Relaxed structures from a DFT study of these cases:
- the added Zr atom (originally bonded to 6 F) carrying 2 acac (the surface has 2 F fewer) on β-ZrF4(100) with one added ZrF4 unit
- the added Zr atom (originally bonded to 6 F) carrying 3 acac (the surface has 3 F fewer) on β-ZrF4(100) with one added ZrF4 unit
- the added Zr atom (originally bonded to 6 F) on β-ZrF4(100) with one added ZrF4 unit

They can include metastable forms and reference structures, such as a clean host or a free molecule. Learned potentials proposed many of the starting structures, and made any amorphous part.

A slab (C15F129H21O6Zr33), relaxed in r2SCAN+rVV10 with the first 54 atoms held:
204
Lattice="12.5928 0 0 3.1541 12.1914 0 0 0 35" pbc="T T F"
F 8.293 0.229 6.013
F 3.203 1.425 6
F 3.574 6.325 6.014
F 11.076 7.521 6
F 10.513 4.226 6.604
F 6.764 6.041 6.618
F 5.794 10.322 6.604
F 14.638 12.137 6.617
F 1.495 4.386 6.896
F 9.369 10.482 6.896
F 5.878 0.895 7.079
F 13.751 6.991 7.079
F 4.005 3.724 7.285
F 11.879 9.819 7.285
Zr 4.113 1.719 7.613
Zr 2.83 5.574 7.57
Zr 11.987 7.815 7.613
Zr 10.704 11.67 7.57
F 10.845 2.102 8.087
F 6.126 8.197 8.088
F 8.74 5.354 8.188
F 4.021 11.45 8.188
F 11.486 5.972 8.32
F 6.767 12.068 8.32
F 4.787 5.819 8.4
F 12.66 11.915 8.4
Zr 11.532 0.152 8.48
Zr 10.416 4.125 8.471
Zr 6.812 6.248 8.48
Zr 5.697 10.221 8.471
F 7.436 0.999 9.049
F 2.662 2.151 9
F 2.717 7.094 9.049
F 10.536 8.247 9.001
F 0.376 1.393 9.327
F 5.309 2.244 9.284
F 8.855 3.015 9.265
F 12.305 3.808 9.312
F 6.688 4.335 9.289
F 8.249 7.488 9.327
F 13.182 8.34 9.285
F 4.135 9.111 9.265
F 7.586 9.904 9.312
F 14.561 10.431 9.289
F 2.225 4.56 9.396
F 10.1 10.656 9.396
F 10.72 0.757 10.428
Zr 7.088 2.545 10.386
Zr 1.327 2.974 10.4
F 10.132 5.055 10.414
F 6.001 6.853 10.428
Zr 2.369 8.641 10.386
Zr 9.201 9.069 10.4
F 5.413 11.15 10.414
F 6.219 0.954 11.433
F 1.818 1.186 11.441
F 14.061 7.051 11.439
F 8.644 1.645 11.499
F 3.086 3.322 11.502
F 8.032 4.047 11.475
F 13.378 4.65 11.514
F 9.696 7.287 11.455
F 3.909 7.735 11.501
F 7.553 8.56 11.549
F 10.983 9.46 11.461
F 3.307 10.151 11.472
F 8.687 10.747 11.536
F 12.276 2.456 11.562
F 5.632 3.491 11.561
F 13.498 9.551 11.557
Zr 4.663 11.492 12.342
F 12.207 0.092 12.391
Zr 10.6 1.46 12.376
F 10.292 3.485 12.405
Zr 9.377 5.381 12.364
F 7.488 6.183 12.37
Zr 5.889 7.562 12.351
F 5.561 9.583 12.377
F 6.661 11.801 12.748
F 5.089 5.696 12.755
F 11.396 5.692 12.753
F 12.958 11.774 12.757
F 4.598 1.791 13.105
F 2.687 5.148 13.09
Zr 13.404 5.974 13.13
Zr 4.318 3.819 13.178
F 12.5 7.888 13.239
Zr 12.156 9.91 13.18
F 10.558 11.298 13.172
Zr 8.678 12.098 13.156
F 10.417 8.919 13.85
F 2.227 7.302 13.946
F 1.517 0.686 13.955
F 6.876 1.306 13.958
F 9.302 1.761 14.018
F 13.116 4.018 13.987
F 9.381 6.715 13.967
F 4.599 7.895 13.999
F 7.078 7.987 14.03
F 14.169 9.749 13.999
F 8.256 10.188 13.976
F 11.803 1.89 14.073
F 2.723 2.836 14.113
F 6.196 3.65 14.138
F 8.648 4.267 14.082
F 3.959 10.442 14.067
F 4.834 0.261 15.108
Zr 0.979 2.327 15.131
F 4.143 4.683 15.093
F 12.74 6.205 15.081
Zr 8.826 8.469 15.073
Zr 3.082 8.804 15.063
F 12.051 10.508 15.119
Zr 7.823 2.669 15.194
F 9.724 10.142 15.976
F 12.741 0.661 16.144
F 8.042 6.765 16.064
F 13.908 8.24 16.078
F 8.072 0.757 16.165
F 1.895 3.927 16.24
F 10.509 7.702 16.158
F 4.823 9.262 16.208
F 2.555 1.466 16.29
F 6.058 2.245 16.304
F 9.566 2.889 16.331
F 3.55 7.077 16.263
F 7.457 9.186 16.417
F 12.181 3.08 16.465
F 7.503 4.25 16.545
F 15.204 10.238 16.518
Zr 3.375 5.151 17.031
Zr 12.356 7.194 16.969
Zr 4.482 1.138 17.059
F 11.33 5.393 17.051
F 6.718 11.477 17.137
F 13.221 11.736 17.098
F 5.445 5.451 17.21
Zr 11.11 11.088 17.227
F 4.05 3.196 17.398
F 14.084 6.07 17.39
F 12.162 9.284 17.399
F 9.263 12.149 17.532
Zr 7.413 5.94 17.845
Zr 15.089 11.846 17.793
F 6.188 7.643 17.947
Zr 5.932 9.706 17.88
Zr 10.75 3.554 17.995
F 4.461 11.339 18.051
F 9.204 4.983 18.256
F 11.67 1.554 18.386
F 9.974 9.735 18.447
F 8.649 7.475 18.479
F 12.178 7.121 18.847
F 4.2 1.141 18.944
F 3.449 5.318 18.924
F 11.509 11.817 18.936
F 9.487 2.636 19.112
F 7.466 9.866 19.119
F 4.76 9.221 19.322
F 11.961 4.101 19.357
F 14.722 11.075 19.485
O 6.768 5.378 19.642
H 5.008 3.54 19.884
Zr 9.163 8.801 20.192
C 5.912 5.326 20.619
H 13.957 8.882 20.608
O 11.208 9.038 20.644
O 9.76 6.822 20.697
O 7.266 7.885 20.689
O 9.167 10.848 20.729
H 7.574 0.867 20.773
C 5.285 3.994 20.835
H 5.853 1.155 20.934
H 9.921 4.384 21.188
H 6.035 3.35 21.301
C 12.046 8.374 21.344
C 5.628 6.394 21.443
C 6.29 7.646 21.442
C 6.725 0.761 21.456
H 4.414 4.053 21.481
C 10.671 6.362 21.461
C 13.383 9.011 21.53
H 5.273 9.456 21.73
H 13.272 10.085 21.678
C 9.66 11.5 21.703
C 10.485 4.953 21.926
C 11.783 7.105 21.861
H 11.433 4.461 22.131
H 4.839 6.251 22.166
H 13.94 8.56 22.348
H 6.92 1.315 22.373
H 12.549 6.615 22.446
C 5.809 8.732 22.351
O 9.109 8.787 22.364
H 9.895 4.978 22.849
H 6.663 9.242 22.795
C 9.951 10.913 22.941
H 5.134 8.366 23.121
C 9.593 9.596 23.224
H 10.348 11.531 23.732
H 10.404 8.192 24.584
C 9.728 9.049 24.613
H 8.758 8.679 24.951
H 10.103 9.788 25.318

A slab (C15F129H21O6Zr33), relaxed in r2SCAN+rVV10 with the first 54 atoms held:
204
Lattice="12.5928 0 0 3.1541 12.1914 0 0 0 35" pbc="T T F"
F 8.293 0.229 6.013
F 3.203 1.425 6
F 3.574 6.325 6.014
F 11.076 7.521 6
F 10.513 4.226 6.604
F 6.764 6.041 6.618
F 5.794 10.322 6.604
F 14.638 12.137 6.617
F 1.495 4.386 6.896
F 9.369 10.482 6.896
F 5.878 0.895 7.079
F 13.751 6.991 7.079
F 4.005 3.724 7.285
F 11.879 9.819 7.285
Zr 4.113 1.719 7.613
Zr 2.83 5.574 7.57
Zr 11.987 7.815 7.613
Zr 10.704 11.67 7.57
F 10.845 2.102 8.087
F 6.126 8.197 8.088
F 8.74 5.354 8.188
F 4.021 11.45 8.188
F 11.486 5.972 8.32
F 6.767 12.068 8.32
F 4.787 5.819 8.4
F 12.66 11.915 8.4
Zr 11.532 0.152 8.48
Zr 10.416 4.125 8.471
Zr 6.812 6.248 8.48
Zr 5.697 10.221 8.471
F 7.436 0.999 9.049
F 2.662 2.151 9
F 2.717 7.094 9.049
F 10.536 8.247 9.001
F 0.376 1.393 9.327
F 5.309 2.244 9.284
F 8.855 3.015 9.265
F 12.305 3.808 9.312
F 6.688 4.335 9.289
F 8.249 7.488 9.327
F 13.182 8.34 9.285
F 4.135 9.111 9.265
F 7.586 9.904 9.312
F 14.561 10.431 9.289
F 2.225 4.56 9.396
F 10.1 10.656 9.396
F 10.72 0.757 10.428
Zr 7.088 2.545 10.386
Zr 1.327 2.974 10.4
F 10.132 5.055 10.414
F 6.001 6.853 10.428
Zr 2.369 8.641 10.386
Zr 9.201 9.069 10.4
F 5.413 11.15 10.414
F 1.839 1.185 11.443
F 14.084 7.049 11.44
F 9.704 7.294 11.446
F 6.226 0.962 11.463
F 8.645 1.641 11.484
F 3.078 3.334 11.512
F 5.61 3.488 11.543
F 8.025 4.05 11.461
F 13.383 4.651 11.524
F 3.919 7.742 11.498
F 10.969 9.438 11.497
F 3.308 10.151 11.463
F 12.294 2.455 11.568
F 7.554 8.563 11.554
F 13.493 9.57 11.554
F 8.686 10.743 11.551
Zr 9.38 5.388 12.341
Zr 4.667 11.489 12.338
F 12.219 0.1 12.37
Zr 10.602 1.468 12.374
F 10.302 3.487 12.361
F 7.491 6.19 12.352
Zr 5.893 7.561 12.365
F 5.565 9.583 12.394
F 5.084 5.695 12.758
F 11.39 5.682 12.768
F 6.672 11.771 12.786
F 12.977 11.779 12.767
F 4.607 1.783 13.138
F 2.685 5.155 13.137
Zr 13.398 5.974 13.141
F 10.583 11.294 13.13
Zr 4.313 3.815 13.177
F 12.492 7.885 13.166
Zr 12.165 9.915 13.171
Zr 8.688 12.089 13.184
F 1.523 0.661 13.961
F 9.282 1.807 13.973
F 6.223 3.641 14.049
F 13.107 4.016 14.015
F 8.655 4.327 14.004
F 9.379 6.753 13.954
F 2.207 7.332 13.955
F 4.589 7.898 13.997
F 14.104 9.75 14.049
F 8.397 10.175 14.047
F 3.892 10.434 14.033
F 6.876 1.248 14.052
F 11.807 1.872 14.078
F 2.714 2.824 14.109
F 7.099 7.962 14.056
F 10.541 8.948 14.056
F 4.814 0.222 15.143
Zr 0.988 2.299 15.135
F 4.182 4.639 15.115
F 12.74 6.255 15.071
Zr 3.073 8.808 15.084
F 12.053 10.707 15.129
Zr 7.824 2.771 15.171
Zr 8.845 8.391 15.154
F 13.897 8.295 16.129
F 4.833 9.336 16.122
F 0.165 0.629 16.159
F 8.227 0.942 16.224
F 9.607 3.117 16.167
F 1.882 3.893 16.245
F 10.517 7.557 16.199
F 2.58 1.404 16.295
F 6.067 2.277 16.282
F 7.437 4.391 16.349
F 8.133 6.806 16.272
F 3.565 7.084 16.259
F 7.418 9.259 16.324
F 9.772 9.977 16.291
F 12.181 3.016 16.478
F 15.218 10.267 16.554
Zr 3.352 5.133 17.047
Zr 12.371 7.206 17.009
Zr 4.52 1.158 17.077
F 11.533 5.344 17.138
Zr 11.215 11.229 17.053
F 13.268 11.815 17.249
F 14.108 6.092 17.337
F 4.015 3.166 17.38
F 5.353 5.418 17.402
F 12.001 9.297 17.377
F 6.853 11.459 17.355
F 9.391 12.175 17.434
F 6.208 7.615 17.744
Zr 5.931 9.639 17.823
Zr 15.194 11.846 17.877
Zr 10.743 3.51 17.959
Zr 7.352 5.797 18.044
F 9.308 4.991 18.137
F 4.554 11.373 18.1
F 11.843 1.547 18.477
F 9.415 2.365 18.723
F 8.585 7.285 18.84
F 7.08 4.121 18.913
F 3.244 5.17 18.942
F 12.307 7.188 18.896
F 11.33 11.29 18.943
F 4.435 1.188 18.972
F 4.532 9.062 19.009
F 7.4 9.475 19.151
F 11.65 4.042 19.547
F 14.79 11.029 19.544
H 5.078 4.197 20.003
O 6.602 6.515 20.102
H 12.571 9.328 20.436
O 10.25 8.457 20.701
Zr 8.16 8.166 20.78
C 5.653 6.069 20.893
C 5.385 4.606 20.962
H 7.223 0.02 21.065
H 6.312 4.096 21.233
O 8.522 10.252 21.186
H 5.589 0.591 21.308
O 8.899 6.231 21.279
C 11.245 7.884 21.261
H 13.391 8.021 21.339
C 12.516 8.667 21.299
H 9.622 3.766 21.396
O 6.212 8.855 21.44
H 3.53 9.623 21.364
H 4.612 4.403 21.698
C 10.02 5.818 21.741
C 4.903 6.924 21.679
C 6.41 0.065 21.797
C 11.164 6.609 21.828
C 5.118 8.31 21.766
C 9.15 10.855 22.104
C 10.03 4.393 22.191
H 12.068 6.162 22.216
H 4.046 6.505 22.186
C 4.031 9.213 22.247
H 12.501 9.296 22.197
H 11.028 4.047 22.448
H 6.748 0.606 22.679
H 3.29 8.681 22.841
H 4.452 10.046 22.809
O 8.418 8.189 22.884
H 9.368 4.293 23.055
C 9.451 10.262 23.344
C 9.014 8.989 23.689
H 9.96 10.854 24.09
H 9.837 7.562 25.021
C 9.214 8.458 25.075
H 8.249 8.151 25.484
H 9.678 9.186 25.736

A slab (C15F129H21O6Zr33), relaxed in r2SCAN+rVV10 with the first 54 atoms held:
204
Lattice="12.5928 0 0 3.1541 12.1914 0 0 0 35" pbc="T T F"
F 8.293 0.229 6.013
F 3.203 1.425 6
F 3.574 6.325 6.014
F 11.076 7.521 6
F 10.513 4.226 6.604
F 6.764 6.041 6.618
F 5.794 10.322 6.604
F 14.638 12.137 6.617
F 1.495 4.386 6.896
F 9.369 10.482 6.896
F 5.878 0.895 7.079
F 13.751 6.991 7.079
F 4.005 3.724 7.285
F 11.879 9.819 7.285
Zr 4.113 1.719 7.613
Zr 2.83 5.574 7.57
Zr 11.987 7.815 7.613
Zr 10.704 11.67 7.57
F 10.845 2.102 8.087
F 6.126 8.197 8.088
F 8.74 5.354 8.188
F 4.021 11.45 8.188
F 11.486 5.972 8.32
F 6.767 12.068 8.32
F 4.787 5.819 8.4
F 12.66 11.915 8.4
Zr 11.532 0.152 8.48
Zr 10.416 4.125 8.471
Zr 6.812 6.248 8.48
Zr 5.697 10.221 8.471
F 7.436 0.999 9.049
F 2.662 2.151 9
F 2.717 7.094 9.049
F 10.536 8.247 9.001
F 0.376 1.393 9.327
F 5.309 2.244 9.284
F 8.855 3.015 9.265
F 12.305 3.808 9.312
F 6.688 4.335 9.289
F 8.249 7.488 9.327
F 13.182 8.34 9.285
F 4.135 9.111 9.265
F 7.586 9.904 9.312
F 14.561 10.431 9.289
F 2.225 4.56 9.396
F 10.1 10.656 9.396
F 10.72 0.757 10.428
Zr 7.088 2.545 10.386
Zr 1.327 2.974 10.4
F 10.132 5.055 10.414
F 6.001 6.853 10.428
Zr 2.369 8.641 10.386
Zr 9.201 9.069 10.4
F 5.413 11.15 10.414
F 6.213 0.964 11.444
F 1.826 1.189 11.444
F 14.07 7.044 11.447
F 8.643 1.643 11.493
F 3.094 3.328 11.489
F 5.625 3.492 11.55
F 8.029 4.046 11.473
F 13.385 4.642 11.537
F 9.692 7.283 11.452
F 3.91 7.741 11.504
F 7.553 8.559 11.543
F 10.973 9.44 11.477
F 3.306 10.158 11.469
F 8.67 10.752 11.527
F 12.28 2.454 11.563
F 13.501 9.549 11.56
Zr 4.663 11.493 12.341
F 12.208 0.098 12.397
Zr 10.597 1.461 12.372
F 10.294 3.485 12.394
Zr 9.377 5.381 12.363
F 7.489 6.181 12.371
Zr 5.897 7.562 12.354
F 5.562 9.583 12.374
F 12.967 11.773 12.738
F 5.087 5.694 12.757
F 11.398 5.691 12.76
F 6.657 11.793 12.768
F 4.599 1.787 13.131
F 2.684 5.151 13.108
Zr 13.398 5.983 13.148
F 10.56 11.292 13.117
Zr 4.316 3.811 13.162
F 12.507 7.888 13.226
Zr 12.158 9.92 13.188
Zr 8.679 12.085 13.161
F 10.469 8.919 13.925
F 1.5 0.677 13.964
F 6.876 1.264 13.992
F 9.291 1.756 14.001
F 13.087 4.061 14.033
F 9.4 6.727 13.96
F 2.221 7.3 13.969
F 4.609 7.892 13.999
F 7.098 7.994 14.02
F 14.154 9.736 14.023
F 8.307 10.172 13.983
F 11.799 1.911 14.076
F 2.678 2.834 14.06
F 6.218 3.637 14.099
F 8.651 4.282 14.066
F 3.957 10.433 14.059
F 4.82 0.224 15.115
Zr 0.971 2.335 15.126
F 4.159 4.621 15.086
F 12.718 6.266 15.132
Zr 8.846 8.446 15.105
Zr 3.097 8.802 15.062
F 12.035 10.621 15.087
Zr 7.823 2.678 15.188
F 8.027 6.73 16.03
F 9.724 10.104 16.042
F 13.971 8.245 16.143
F 12.731 0.685 16.154
F 8.09 0.831 16.225
F 9.618 2.975 16.236
F 1.914 3.912 16.224
F 3.575 7.047 16.24
F 10.513 7.632 16.226
F 4.805 9.251 16.225
F 2.554 1.454 16.265
F 6.022 2.243 16.266
F 7.428 9.158 16.393
F 12.195 3.105 16.508
F 7.501 4.226 16.543
F 15.207 10.285 16.467
Zr 4.47 1.126 17.05
Zr 3.405 5.125 17.012
Zr 12.411 7.235 17.024
F 13.224 11.761 17.108
F 5.456 5.43 17.16
F 6.717 11.453 17.155
F 11.49 5.44 17.336
F 12.124 9.328 17.279
Zr 11.102 11.131 17.255
F 4.042 3.17 17.407
F 14.13 6.039 17.396
F 9.261 12.16 17.541
Zr 7.415 5.932 17.837
Zr 15.095 11.845 17.787
F 6.145 7.608 17.93
Zr 5.934 9.677 17.891
Zr 10.718 3.51 18.005
F 4.454 11.316 18.058
F 9.222 4.967 18.218
F 11.7 1.54 18.43
F 8.632 7.462 18.423
F 10.03 9.785 18.536
F 4.172 1.114 18.935
F 9.354 2.496 18.873
F 3.507 5.26 18.916
O 12.635 7.502 18.971
F 11.53 11.843 18.961
F 7.511 9.749 19.055
F 4.797 9.215 19.369
F 14.704 10.98 19.437
H 2.615 7.211 19.528
F 11.694 3.988 19.575
O 6.793 5.192 19.569
H 4.843 3.441 19.994
C 13.166 7.255 20.133
O 10.303 6.967 20.245
H 14.649 8.749 20.166
C 1.991 7.665 20.297
Zr 9.157 8.781 20.257
C 6.07 5.043 20.64
O 7.286 7.652 20.583
H 6.321 2.952 20.805
C 5.506 3.68 20.828
O 11.072 9.537 20.888
O 8.616 10.669 21.019
C 11.057 6.432 21.112
C 12.448 6.655 21.143
H 13.421 10.798 21.22
H 2.382 7.396 21.275
H 4.685 0.894 21.464
C 5.847 6.069 21.532
C 6.433 7.361 21.459
H 9.847 4.79 21.62
C 11.394 10.452 21.707
H 4.956 3.592 21.762
C 9.172 11.486 21.83
H 5.61 9.246 21.888
H 12.993 6.332 22.019
C 10.407 5.571 22.14
C 12.836 10.506 22.094
F 9.149 8.384 22.184
C 10.5 11.401 22.224
C 5.128 0.39 22.325
H 5.181 5.866 22.359
C 6.043 8.411 22.446
H 13.165 9.508 22.389
H 9.688 6.182 22.691
H 11.123 5.114 22.819
H 6.947 8.778 22.935
H 13.021 11.213 22.9
H 7.46 12.14 22.894
H 10.887 12.151 22.899
H 5.657 1.106 22.951
H 5.327 8.054 23.183

A slab (C15F129H21O6Zr33), relaxed in r2SCAN+rVV10 with the first 54 atoms held:
204
Lattice="12.5928 0 0 3.1541 12.1914 0 0 0 35" pbc="T T F"
F 8.293 0.229 6.013
F 3.203 1.425 6
F 3.574 6.325 6.014
F 11.076 7.521 6
F 10.513 4.226 6.604
F 6.764 6.041 6.618
F 5.794 10.322 6.604
F 14.638 12.137 6.617
F 1.495 4.386 6.896
F 9.369 10.482 6.896
F 5.878 0.895 7.079
F 13.751 6.991 7.079
F 4.005 3.724 7.285
F 11.879 9.819 7.285
Zr 4.113 1.719 7.613
Zr 2.83 5.574 7.57
Zr 11.987 7.815 7.613
Zr 10.704 11.67 7.57
F 10.845 2.102 8.087
F 6.126 8.197 8.088
F 8.74 5.354 8.188
F 4.021 11.45 8.188
F 11.486 5.972 8.32
F 6.767 12.068 8.32
F 4.787 5.819 8.4
F 12.66 11.915 8.4
Zr 11.532 0.152 8.48
Zr 10.416 4.125 8.471
Zr 6.812 6.248 8.48
Zr 5.697 10.221 8.471
F 7.436 0.999 9.049
F 2.662 2.151 9
F 2.717 7.094 9.049
F 10.536 8.247 9.001
F 0.376 1.393 9.327
F 5.309 2.244 9.284
F 8.855 3.015 9.265
F 12.305 3.808 9.312
F 6.688 4.335 9.289
F 8.249 7.488 9.327
F 13.182 8.34 9.285
F 4.135 9.111 9.265
F 7.586 9.904 9.312
F 14.561 10.431 9.289
F 2.225 4.56 9.396
F 10.1 10.656 9.396
F 10.72 0.757 10.428
Zr 7.088 2.545 10.386
Zr 1.327 2.974 10.4
F 10.132 5.055 10.414
F 6.001 6.853 10.428
Zr 2.369 8.641 10.386
Zr 9.201 9.069 10.4
F 5.413 11.15 10.414
F 6.22 0.95 11.445
F 1.834 1.191 11.448
F 8.643 1.644 11.483
F 3.092 3.334 11.483
F 5.622 3.482 11.542
F 8.027 4.058 11.46
F 13.382 4.649 11.532
F 14.083 7.055 11.452
F 9.705 7.292 11.453
F 3.922 7.743 11.489
F 10.965 9.44 11.502
F 3.307 10.154 11.458
F 12.285 2.459 11.564
F 7.56 8.559 11.565
F 13.492 9.569 11.557
F 8.683 10.734 11.554
Zr 9.381 5.392 12.346
Zr 4.663 11.487 12.341
F 12.213 0.101 12.371
Zr 10.603 1.467 12.37
F 10.295 3.491 12.377
F 7.493 6.198 12.37
Zr 5.891 7.561 12.369
F 5.568 9.581 12.391
F 5.089 5.687 12.736
F 11.385 5.688 12.779
F 6.671 11.772 12.778
F 12.967 11.777 12.761
F 4.603 1.784 13.124
F 2.686 5.167 13.1
Zr 4.304 3.814 13.154
Zr 13.399 5.98 13.158
F 12.485 7.881 13.175
Zr 12.172 9.908 13.178
F 10.57 11.277 13.159
Zr 8.686 12.087 13.167
F 1.513 0.656 13.964
F 6.891 1.268 13.986
F 9.288 1.799 13.964
F 13.096 4.039 14.024
F 8.625 4.336 14.012
F 9.371 6.752 13.981
F 2.189 7.321 13.998
F 4.572 7.879 13.974
F 3.892 10.434 14.016
F 11.806 1.879 14.076
F 2.681 2.828 14.05
F 6.211 3.651 14.061
F 7.086 7.959 14.097
F 10.533 8.939 14.059
F 14.109 9.736 14.055
F 8.365 10.156 14.068
F 4.843 0.223 15.102
Zr 0.985 2.309 15.129
Zr 7.819 2.752 15.14
F 4.149 4.633 15.07
F 12.719 6.257 15.105
Zr 3.098 8.817 15.111
F 12.071 10.687 15.13
Zr 8.844 8.402 15.165
F 9.617 3.139 16.108
F 4.895 9.316 16.065
F 0.176 0.665 16.183
F 8.233 0.929 16.18
F 6.071 2.223 16.24
F 1.903 3.892 16.229
F 3.531 7.095 16.243
F 10.512 7.577 16.237
F 13.9 8.317 16.183
F 2.589 1.442 16.257
F 8.142 6.781 16.314
F 9.777 10.003 16.263
F 12.186 3.062 16.475
F 7.409 4.288 16.451
F 7.471 9.15 16.507
F 2.679 10.307 16.533
Zr 4.502 1.129 17.047
Zr 3.383 5.137 17.013
Zr 12.382 7.202 17.043
Zr 11.228 11.241 17.042
F 5.396 5.618 17.106
F 6.784 11.44 17.149
F 11.455 5.365 17.234
F 13.291 11.795 17.229
F 4.083 3.182 17.338
F 14.118 6.052 17.364
F 11.975 9.306 17.418
F 9.374 12.162 17.422
Zr 10.716 3.457 17.942
Zr 5.913 9.659 17.904
Zr 15.218 11.841 17.899
Zr 7.306 5.767 17.997
F 9.163 4.826 18.173
F 6.355 7.628 18.175
F 4.578 11.448 18.201
F 11.838 1.563 18.465
F 9.362 2.23 18.553
F 4.227 9.017 18.61
F 4.32 1.104 18.928
F 3.447 5.194 18.902
F 12.37 7.206 18.927
F 11.33 11.401 18.922
F 6.543 4.51 19.18
F 8.416 6.871 19.364
F 6.88 10.009 19.506
F 11.457 3.984 19.609
F 14.736 11.1 19.571
H 12.504 9.304 19.927
H 8.455 2.298 20.565
H 4.206 7.979 20.629
H 4.044 6.246 20.742
O 10.271 8.229 20.815
C 12.222 9.551 20.948
C 10.757 9.373 21.138
O 8.489 4.949 21.193
O 6.557 6.962 21.194
H 12.549 10.56 21.185
C 4.218 7.146 21.335
H 7.071 2.836 21.489
Zr 8.689 7.048 21.502
H 7.038 11.464 21.522
C 8.143 2.647 21.552
H 12.731 8.828 21.592
C 9.961 10.393 21.658
H 10.383 11.383 21.746
C 8.85 3.925 21.862
C 5.557 7.051 21.977
C 8.628 10.185 22.01
H 3.418 7.263 22.062
O 8.095 9.022 22.069
H 8.357 1.875 22.289
C 7.737 11.333 22.352
H 5.136 0.067 22.489
O 10.381 6.259 22.509
C 9.879 3.972 22.809
C 10.636 5.121 23.032
H 7.151 11.099 23.242
H 10.172 3.057 23.301
H 12.728 5.287 23.271
C 5.668 7.04 23.377
O 8.006 6.73 23.48
C 11.857 5.074 23.895
H 4.762 7.13 23.957
C 6.867 6.871 24.052
H 11.988 4.108 24.376
H 11.799 5.862 24.648
C 6.904 6.83 25.548
H 7.399 5.912 25.87
H 7.512 7.662 25.908
H 5.912 6.888 25.989

A molecule (C15FH21O6Zr), relaxed in r2SCAN+rVV10:
44
C15FH21O6Zr
Zr 0.849 -0.188 0.89
F 2.164 -0.479 2.271
O -0.823 1.215 0.711
C -2.015 1.211 1.147
C -2.939 2.22 0.53
C -2.482 0.353 2.147
C -1.652 -0.557 2.805
C -2.19 -1.409 3.914
O -0.419 -0.718 2.54
H -2.502 3.215 0.634
H -3.932 2.206 0.974
H -3.015 2.018 -0.541
H -3.513 0.431 2.458
H -2.075 -2.459 3.639
H -3.235 -1.201 4.132
H -1.587 -1.251 4.81
O 1.777 1.746 0.97
C 1.837 2.741 0.179
C 2.29 4.029 0.796
C 1.53 2.679 -1.181
C 1.159 1.489 -1.815
C 0.914 1.47 -3.295
O 1.019 0.377 -1.219
H 2.37 4.835 0.071
H 3.254 3.873 1.283
H 1.583 4.311 1.58
H 1.631 3.574 -1.776
H 1.546 0.707 -3.753
H 1.102 2.433 -3.764
H -0.122 1.173 -3.476
O 1.998 -1.777 0.016
C 1.79 -2.626 -0.908
C 3.009 -3.321 -1.433
C 0.526 -2.936 -1.415
C -0.647 -2.361 -0.917
C -1.981 -2.791 -1.452
O -0.677 -1.48 -0.005
H 2.773 -4.065 -2.19
H 3.536 -3.792 -0.602
H 3.686 -2.574 -1.853
H 0.449 -3.687 -2.188
H -2.479 -1.925 -1.894
H -2.607 -3.127 -0.624
H -1.901 -3.581 -2.196
